Relaxed structures: I-42d CuBSe2(101) on Fd-3m Ge(110)

3 cells of CuBSe2(101) on 4 of Ge(110), with [13-1] along [1-1-1]; the film is strained by +3.0% and +1.2% in the plane and −1.4% along its normal. The learned potential PET-MAD placed the film on the substrate, for up to three pairs of terminations. DFT then relaxed up to 6 Å on each side of the interface, with the rest of the substrate held and the rest of the film rigid, and the same atoms of each slab alone.

The interface (24 B, 24 Cu, 88 Ge, 8 H and 48 Se atoms), relaxed in r2SCAN+rVV10:
192
Lattice="8.0016 5.658 0 -8.0016 5.658 0 0 0 53.76" pbc="T T F"
H 0.011 1.942 6.904
H -6 5.136 6.9
H -1.999 5.136 6.9
H 2.001 5.136 6.9
H 6.002 5.136 6.9
H -3.99 7.6 6.904
H 0.011 7.6 6.904
H 4.012 7.6 6.904
Ge -3.997 2.852 8.146
Ge 0.004 2.852 8.146
Ge 4.005 2.852 8.146
Ge -1.997 4.229 8.146
Ge 2.004 4.229 8.146
Ge 0.004 8.509 8.146
Ge -1.997 9.887 8.146
Ge 2.004 9.887 8.146
Ge 0.004 1.418 10.117
Ge -5.998 5.659 10.117
Ge -1.997 5.659 10.117
Ge 2.004 5.659 10.117
Ge 6.005 5.659 10.117
Ge -3.997 7.076 10.117
Ge 0.004 7.076 10.117
Ge 4.005 7.076 10.117
Ge -3.999 2.829 12.12
Ge 0.002 2.829 12.12
Ge -5.999 4.246 12.119
Ge -1.998 4.246 12.119
Ge 2.003 4.246 12.119
Ge 6.004 4.246 12.119
Ge -3.999 8.487 12.12
Ge 0.002 8.487 12.12
Ge 0 1.414 14.12
Ge -6.001 5.658 14.12
Ge -2 5.658 14.12
Ge 2 5.658 14.12
Ge 6.001 5.658 14.12
Ge -4.001 7.072 14.12
Ge 0 7.073 14.12
Ge 4.001 7.072 14.12
Ge -4.001 2.829 16.12
Ge 0 2.829 16.12
Ge 4.001 2.829 16.12
Ge -6.001 4.244 16.12
Ge -2 4.244 16.12
Ge 2 4.244 16.12
Ge 6.001 4.244 16.12
Ge 0 8.487 16.12
Ge 0 1.414 18.121
Ge -6.001 5.658 18.121
Ge -2 5.658 18.121
Ge 2 5.658 18.121
Ge 6.001 5.658 18.121
Ge -4.001 7.072 18.121
Ge 0 7.073 18.121
Ge 4.001 7.072 18.121
Ge -4.001 2.829 20.121
Ge 0 2.829 20.121
Ge 4.001 2.829 20.121
Ge -6.001 4.244 20.121
Ge -2 4.244 20.121
Ge 2 4.244 20.121
Ge 6.001 4.244 20.121
Ge 0 8.487 20.121
Ge 0 1.414 22.122
Ge -6.001 5.658 22.122
Ge -2 5.658 22.122
Ge 2 5.658 22.122
Ge 6.001 5.658 22.122
Ge -4.001 7.072 22.122
Ge 0 7.073 22.122
Ge 4.001 7.072 22.122
Ge -0.019 2.841 24.12
Ge -4.013 2.862 24.073
Ge 2.016 4.183 24.092
Ge -2.013 4.259 24.124
Ge 6.005 4.254 24.145
Ge 0.014 8.528 24.094
Ge -5.998 4.293 24.159
Ge -3.971 8.44 24.181
Ge 1.993 5.661 26.018
Ge 0.028 7.048 26.027
Ge 3.958 7.067 26.012
Ge 6.005 5.752 26.104
Ge -0.037 1.535 26.202
Ge -1.956 5.648 26.163
Ge -6.028 5.737 26.187
Ge -3.956 7.099 26.296
Ge -1.944 3.834 27.843
Ge 1.987 4.158 27.941
Ge 3.893 8.393 28.01
Ge -1.906 9.833 27.985
Ge 0.036 8.342 28.075
Ge -6.003 4.258 28.171
Ge -3.947 8.511 28.359
Ge 0.206 2.581 28.497
Cu -6.691 6.219 29.531
Cu -1.269 6.989 29.555
Cu 3.836 7.008 29.799
Se -3.005 5.462 29.991
Se 7.224 5.212 30.066
Cu -1.255 3.781 30.182
Se 2.41 5.265 30.183
Cu 1.117 9.31 30.431
Cu 3.815 3.329 30.707
Se -5.493 7.14 31.392
Se -0.015 7.342 31.534
Se 5.303 7.377 31.552
B -3.977 5.657 31.808
B 1.248 5.658 31.847
B 6.429 5.657 31.879
Se -5.166 3.914 32.232
Se 0.097 3.902 32.236
Se 5.396 3.861 32.383
B 1.148 2.132 32.881
B 3.859 7.862 32.938
B -1.456 7.848 32.973
Se -0.147 0.525 33.326
Se -2.758 6.236 33.368
Se 2.559 6.226 33.365
Cu -1.435 4.356 34.013
Cu 1.256 10.024 33.979
Cu 3.823 4.341 34.074
Se 2.245 2.65 34.606
Se -3.06 2.695 34.653
Se -0.364 8.353 34.66
Cu -4.185 6.612 35.234
Cu 1.15 6.612 35.234
Cu 6.484 6.612 35.234
Se -5.478 4.743 35.976
Se -0.144 4.743 35.976
Se 5.191 4.743 35.976
B -4.148 3.136 36.354
B 1.187 3.136 36.354
B -1.481 8.794 36.354
Se 0.119 1.394 36.918
Se -2.549 7.052 36.918
Se 2.786 7.052 36.918
B -6.816 5.31 37.487
B -1.481 5.31 37.487
B 3.853 5.31 37.487
Se -2.811 3.703 37.866
Se 2.523 3.703 37.866
Se -0.144 9.361 37.866
Cu -1.511 1.832 38.605
Cu -4.178 7.49 38.605
Cu 1.157 7.49 38.605
Se -5.713 5.751 39.202
Se -0.379 5.751 39.202
Se 4.956 5.751 39.202
Cu -4.185 4.007 39.798
Cu 1.15 4.007 39.798
Cu -1.518 9.665 39.798
Se -0.143 2.138 40.539
Se -2.811 7.796 40.539
Se 2.524 7.796 40.539
B -6.815 6.189 40.917
B -1.481 6.189 40.917
B 3.854 6.189 40.917
Se -2.549 4.447 41.481
Se 2.786 4.447 41.481
Se 0.119 10.105 41.481
B -1.473 2.706 42.039
B -4.14 8.364 42.039
B 1.194 8.364 42.039
Se -5.479 6.782 42.431
Se -0.145 6.782 42.431
Se 5.19 6.782 42.431
Cu -4.178 4.932 43.197
Cu 1.157 4.932 43.197
Cu 6.491 4.932 43.197
Se -0.378 3.162 43.739
Se -3.045 8.82 43.739
Se 2.289 8.82 43.739
Cu 1.22 1.52 44.398
Cu -1.447 7.178 44.398
Cu 3.887 7.178 44.398
Se -2.734 5.293 45.068
Se 2.6 5.293 45.068
Se -0.067 10.951 45.068
B -1.452 3.523 45.47
B 3.883 3.523 45.47
B 1.215 9.181 45.47
B -4.44 5.687 45.961
B 0.895 5.687 45.961
B 6.229 5.687 45.961
Se -2.544 1.885 46.189
Se -5.212 7.543 46.189
Se 0.123 7.543 46.189
Se -5.454 4.223 46.861
Se -0.12 4.223 46.861
Se 5.214 4.223 46.861

The strained slab of I-42d CuBSe2(101) alone (24 B, 24 Cu and 48 Se atoms), relaxed in r2SCAN+rVV10:
96
Lattice="8.0016 5.658 0 -8.0016 5.658 0 0 0 30.24" pbc="T T F"
Se -3.413 5.155 6.644
Se 1.922 5.155 6.642
Se 7.256 5.154 6.641
Cu -6.868 6.288 6.902
Cu -1.533 6.288 6.903
Cu 3.802 6.288 6.902
Cu -1.742 3.829 7.709
Cu 3.593 3.829 7.709
Cu 0.926 9.487 7.709
Se -5.381 7.333 8.197
Se -0.046 7.333 8.199
Se 5.288 7.333 8.199
B -4.057 5.675 8.518
B 1.278 5.675 8.517
B 6.613 5.675 8.517
Se -5.197 3.948 9.092
Se 0.138 3.947 9.093
Se 5.472 3.948 9.092
B 1.193 2.211 9.677
B -1.475 7.87 9.677
B 3.859 7.869 9.677
Se -0.114 0.606 10.071
Se -2.78 6.264 10.072
Se 2.554 6.264 10.072
Cu -1.477 4.393 10.772
Cu 3.858 4.394 10.772
Cu 1.191 10.052 10.772
Se -3.041 2.694 11.384
Se 2.294 2.694 11.384
Se -0.373 8.352 11.384
Cu -4.172 6.627 11.976
Cu 1.162 6.627 11.976
Cu 6.497 6.627 11.976
Se -5.465 4.758 12.717
Se -0.131 4.758 12.717
Se 5.203 4.758 12.717
B -4.136 3.151 13.095
B 1.199 3.151 13.095
B -1.468 8.809 13.095
Se 0.131 1.409 13.659
Se -2.536 7.067 13.659
Se 2.798 7.067 13.659
B -6.803 5.325 14.229
B -1.469 5.325 14.229
B 3.866 5.325 14.229
Se -2.799 3.718 14.607
Se 2.536 3.718 14.607
Se -0.131 9.376 14.607
Cu -1.498 1.847 15.346
Cu -4.165 7.505 15.346
Cu 1.169 7.505 15.346
Se -5.701 5.766 15.943
Se -0.366 5.766 15.943
Se 4.968 5.766 15.943
Cu -4.172 4.022 16.539
Cu 1.162 4.022 16.539
Cu -1.505 9.68 16.539
Se -0.131 2.153 17.281
Se -2.798 7.811 17.281
Se 2.536 7.811 17.281
B -6.803 6.204 17.658
B -1.468 6.204 17.658
B 3.866 6.204 17.658
Se -2.536 4.462 18.223
Se 2.798 4.462 18.223
Se 0.131 10.12 18.223
B -1.46 2.721 18.781
B -4.127 8.379 18.781
B 1.207 8.379 18.781
Se -5.467 6.797 19.173
Se -0.132 6.797 19.173
Se 5.202 6.797 19.173
Cu -4.165 4.947 19.938
Cu 1.169 4.947 19.938
Cu 6.503 4.947 19.938
Se -0.366 3.177 20.48
Se -3.033 8.835 20.48
Se 2.302 8.835 20.48
Cu 1.233 1.535 21.139
Cu -1.435 7.193 21.139
Cu 3.9 7.193 21.139
Se -2.722 5.308 21.809
Se 2.613 5.308 21.809
Se -0.055 10.966 21.809
B -1.439 3.538 22.211
B 3.895 3.538 22.211
B 1.228 9.196 22.211
B -4.427 5.702 22.702
B 0.907 5.702 22.702
B 6.241 5.702 22.702
Se -2.532 1.9 22.93
Se -5.199 7.558 22.93
Se 0.135 7.558 22.93
Se -5.442 4.238 23.602
Se -0.108 4.238 23.602
Se 5.227 4.238 23.602

The interface (24 B, 24 Cu, 88 Ge, 8 H and 48 Se atoms), relaxed in r2SCAN+rVV10:
192
Lattice="8.0016 5.658 0 -8.0016 5.658 0 0 0 53.76" pbc="T T F"
H 0.011 1.942 6.922
H -6 5.136 6.918
H -1.999 5.136 6.918
H 2.001 5.136 6.918
H 6.002 5.136 6.918
H -3.99 7.6 6.922
H 0.011 7.6 6.922
H 4.012 7.6 6.922
Ge -3.997 2.852 8.164
Ge 0.004 2.852 8.164
Ge 4.005 2.852 8.164
Ge -1.997 4.229 8.164
Ge 2.004 4.229 8.164
Ge 0.004 8.509 8.164
Ge -1.997 9.887 8.164
Ge 2.004 9.887 8.164
Ge 0.004 1.418 10.135
Ge -5.998 5.659 10.136
Ge -1.997 5.659 10.136
Ge 2.004 5.659 10.136
Ge 6.005 5.659 10.136
Ge -3.997 7.076 10.135
Ge 0.004 7.076 10.135
Ge 4.005 7.076 10.135
Ge -3.999 2.829 12.138
Ge 0.002 2.829 12.138
Ge -5.999 4.246 12.138
Ge -1.998 4.246 12.138
Ge 2.003 4.246 12.138
Ge 6.004 4.246 12.138
Ge -3.999 8.487 12.138
Ge 0.002 8.487 12.138
Ge 0 1.414 14.138
Ge -6.001 5.658 14.138
Ge -2 5.658 14.138
Ge 2 5.658 14.138
Ge 6.001 5.658 14.138
Ge -4.001 7.072 14.138
Ge 0 7.073 14.138
Ge 4.001 7.072 14.138
Ge -4.001 2.829 16.139
Ge 0 2.829 16.139
Ge 4.001 2.829 16.139
Ge -6.001 4.244 16.139
Ge -2 4.244 16.139
Ge 2 4.244 16.139
Ge 6.001 4.244 16.139
Ge 0 8.487 16.139
Ge 0 1.414 18.139
Ge -6.001 5.658 18.139
Ge -2 5.658 18.139
Ge 2 5.658 18.139
Ge 6.001 5.658 18.139
Ge -4.001 7.072 18.139
Ge 0 7.073 18.139
Ge 4.001 7.072 18.139
Ge -4.001 2.829 20.14
Ge 0 2.829 20.14
Ge 4.001 2.829 20.14
Ge -6.001 4.244 20.14
Ge -2 4.244 20.14
Ge 2 4.244 20.14
Ge 6.001 4.244 20.14
Ge 0 8.487 20.14
Ge 0 1.414 22.14
Ge -6.001 5.658 22.14
Ge -2 5.658 22.14
Ge 2 5.658 22.14
Ge 6.001 5.658 22.14
Ge -4.001 7.072 22.14
Ge 0 7.073 22.14
Ge 4.001 7.072 22.14
Ge 0.007 2.825 24.13
Ge -2.031 4.226 24.131
Ge 2.02 4.198 24.064
Ge 5.954 4.231 24.116
Ge -0.012 8.557 24.105
Ge -5.971 4.282 24.215
Ge -4.013 8.42 24.223
Ge 3.99 8.479 24.15
Ge 1.982 5.734 25.927
Ge -0.114 6.909 25.906
Ge 6.071 5.743 26.02
Ge 0.053 1.478 26.157
Ge -2.118 5.589 26.157
Ge 4.01 7.052 26.161
Ge -6.009 5.628 26.314
Ge -4.026 7.141 26.393
Ge 1.762 4.206 27.719
Ge -0.013 8.358 27.79
Ge -1.876 9.915 27.932
Ge -1.774 4.101 28.054
Ge -3.881 2.806 28.176
Ge 3.94 3.234 28.317
Ge 1.935 9.702 28.328
Ge 0.069 2.551 28.353
Se 2.218 5.501 29.825
Se 7.276 5.514 29.804
Se -3.63 5.954 29.811
B -2.02 4.917 29.927
B 0.895 9.852 30.19
B 3.308 3.71 30.307
Se -0.172 7.929 30.445
Se 4.888 7.751 30.566
Se 2.051 2.185 30.847
B 5.779 5.991 31.222
B 0.729 6.154 31.18
Se -0.776 4.763 31.525
B -4.778 6.3 31.453
Se 4.654 4.336 31.744
Se -5.991 4.616 31.817
Cu -1.848 8.241 32.231
Cu 3.35 8.325 32.264
Cu 0.376 2.774 32.384
Se -1.055 0.974 32.917
Se 1.76 6.637 32.938
Se -3.583 6.671 33.056
Cu -2.067 4.894 33.563
Cu 3.234 4.87 33.58
Cu 0.496 10.604 33.615
Se -3.393 3.033 34.276
Se 1.89 3.039 34.292
Se -0.701 8.671 34.274
B -4.724 7.112 34.701
B 0.635 7.083 34.663
B 5.927 7.092 34.674
Se -5.798 5.365 35.243
Se -0.463 5.365 35.243
Se 4.871 5.365 35.243
B -4.73 3.623 35.813
B 0.604 3.623 35.813
B -2.063 9.281 35.813
Se -0.726 2.016 36.191
Se -3.393 7.674 36.191
Se 1.942 7.674 36.191
Cu -7.427 5.803 36.93
Cu -2.092 5.803 36.93
Cu 3.242 5.803 36.93
Se -3.628 4.064 37.528
Se 1.707 4.064 37.528
Se -0.961 9.722 37.528
Cu -2.099 2.321 38.123
Cu 3.235 2.321 38.123
Cu 0.568 7.979 38.123
Se -6.06 6.109 38.865
Se -0.725 6.109 38.865
Se 4.609 6.109 38.865
B -4.73 4.503 39.243
B 0.605 4.503 39.243
B 5.939 4.503 39.243
Se -0.463 2.76 39.807
Se -3.131 8.418 39.807
Se 2.204 8.418 39.807
B 0.604 1.018 40.376
B -2.063 6.676 40.376
B 3.271 6.676 40.376
Se -3.393 5.069 40.755
Se 1.942 5.069 40.755
Se -0.726 10.727 40.755
Cu -2.092 3.198 41.494
Cu 3.242 3.198 41.494
Cu 0.575 8.856 41.494
Se 1.7 1.482 42.084
Se -0.967 7.14 42.084
Se 4.367 7.14 42.084
Cu -4.755 5.428 42.682
Cu 0.579 5.428 42.682
Cu 5.914 5.428 42.682
Se -0.71 3.564 43.405
Se 4.624 3.564 43.405
Se 1.957 9.222 43.405
B 0.602 1.959 43.794
B -2.065 7.617 43.794
B 3.27 7.617 43.794
Se -3.133 5.877 44.354
Se 2.201 5.877 44.354
Se 7.536 5.877 44.354
B -1.999 4.16 44.958
B 3.336 4.16 44.958
B 0.668 9.818 44.958
Se -3.315 2.483 45.28
Se 2.02 2.483 45.28
Se -0.647 8.141 45.28
Cu -5.012 5.993 45.75
Cu 0.322 5.993 45.75
Cu 5.657 5.993 45.75
Cu -4.801 3.55 46.555
Cu 0.534 3.55 46.555
Cu -2.133 9.208 46.555
Se -1.34 4.685 46.83
Se 3.994 4.685 46.83
Se 1.327 10.343 46.83

The strained slab of I-42d CuBSe2(101) alone (24 B, 24 Cu and 48 Se atoms), relaxed in r2SCAN+rVV10:
96
Lattice="8.0016 5.658 0 -8.0016 5.658 0 0 0 30.24" pbc="T T F"
Se -3.376 5.562 6.655
Se 1.959 5.563 6.655
Se 7.293 5.562 6.655
Se -3.112 2.256 7.316
Se 2.222 2.256 7.316
Se -0.446 7.914 7.316
B -2.363 4.122 7.599
B 2.971 4.122 7.599
B 0.304 9.78 7.599
B -4.696 6.282 8.035
B 0.638 6.282 8.035
B 5.973 6.282 8.035
Se -5.963 4.515 8.425
Se -0.628 4.515 8.425
Se 4.706 4.515 8.425
Cu 0.649 2.631 9.093
Cu -2.018 8.289 9.093
Cu 3.316 8.289 9.093
Se -0.962 0.986 9.763
Se -3.629 6.644 9.763
Se 1.705 6.644 9.763
Cu -2.084 4.859 10.257
Cu 3.251 4.859 10.257
Cu 0.583 10.517 10.257
Se -3.398 3.019 11.069
Se 1.937 3.019 11.069
Se -0.731 8.677 11.069
B -4.726 7.092 11.456
B 0.609 7.092 11.456
B 5.943 7.092 11.456
Se -5.81 5.353 12.012
Se -0.476 5.353 12.012
Se 4.859 5.353 12.012
B -4.742 3.611 12.582
B 0.592 3.611 12.582
B -2.075 9.269 12.582
Se -0.738 2.004 12.96
Se -3.405 7.662 12.96
Se 1.929 7.662 12.96
Cu -7.439 5.791 13.699
Cu -2.105 5.791 13.699
Cu 3.23 5.791 13.699
Se -3.64 4.052 14.297
Se 1.695 4.052 14.297
Se -0.973 9.71 14.297
Cu -2.112 2.308 14.892
Cu 3.223 2.308 14.892
Cu 0.556 7.966 14.892
Se -6.072 6.097 15.634
Se -0.738 6.097 15.634
Se 4.597 6.097 15.634
B -4.742 4.49 16.012
B 0.592 4.49 16.012
B 5.927 4.49 16.012
Se -0.476 2.748 16.576
Se -3.143 8.406 16.576
Se 2.192 8.406 16.576
B 0.592 1.006 17.145
B -2.075 6.664 17.145
B 3.259 6.664 17.145
Se -3.405 5.057 17.523
Se 1.929 5.057 17.523
Se -0.738 10.715 17.523
Cu -2.105 3.186 18.263
Cu 3.23 3.186 18.263
Cu 0.563 8.844 18.263
Se 1.688 1.47 18.853
Se -0.979 7.128 18.853
Se 4.355 7.128 18.853
Cu -4.767 5.416 19.451
Cu 0.567 5.416 19.451
Cu 5.902 5.416 19.451
Se -0.722 3.551 20.174
Se 4.612 3.551 20.174
Se 1.945 9.21 20.174
B 0.59 1.946 20.563
B -2.077 7.604 20.563
B 3.257 7.604 20.563
Se -3.145 5.864 21.123
Se 2.189 5.864 21.123
Se 7.523 5.864 21.123
B -2.011 4.148 21.727
B 3.323 4.148 21.727
B 0.656 9.806 21.727
Se -3.327 2.471 22.049
Se 2.008 2.471 22.049
Se -0.66 8.129 22.049
Cu -5.024 5.981 22.519
Cu 0.31 5.981 22.519
Cu 5.644 5.981 22.519
Cu -4.813 3.538 23.324
Cu 0.522 3.538 23.324
Cu -2.146 9.196 23.324
Se -1.353 4.673 23.599
Se 3.982 4.673 23.599
Se 1.315 10.331 23.599
